Relaxed surfaces of AlOBr (Pca21)

Miller indices refer to the conventional cell with roughly a = 5.6 Å, b = 8.6 Å, c = 5.0 Å. A slab's termination, or an adsorbate's site, needn't be the most stable one. Unless it was free, the lattice is the bulk crystal's, which may come from another functional.

A (010) slab (12 Al, 12 Br and 12 O atoms), relaxed in r2SCAN+rVV10 with the first 12 atoms held:
36
Lattice="4.9557 0 0 0 5.5711 0 0 0 36.9752" pbc="T T F"
Br 0.953 0.026 15.603
Br 3.431 2.76 15.603
Al 3.962 3.295 17.701
Al 1.484 5.062 17.701
O 0.719 3.497 18.183
O 3.197 4.859 18.183
O 0.719 0.712 18.792
O 3.197 2.074 18.792
Al 3.962 0.509 19.275
Al 1.484 2.276 19.275
Br 0.953 2.812 21.372
Br 3.431 5.545 21.372
Br 0.955 0.024 6.955
Br 3.432 2.762 6.955
Al 3.962 3.295 9.052
Al 1.484 5.061 9.052
O 0.718 3.498 9.535
O 3.196 4.859 9.535
O 0.719 0.711 10.144
O 3.197 2.074 10.144
Al 3.962 0.51 10.626
Al 1.484 2.276 10.626
Br 0.953 2.811 12.723
Br 3.431 5.546 12.723
Br 0.953 0.025 24.252
Br 3.431 2.76 24.252
Al 3.962 3.295 26.349
Al 1.484 5.061 26.349
O 0.719 3.497 26.831
O 3.197 4.86 26.831
O 0.718 0.712 27.44
O 3.196 2.073 27.44
Al 3.962 0.51 27.923
Al 1.484 2.276 27.923
Br 0.955 2.809 30.02
Br 3.432 5.548 30.02
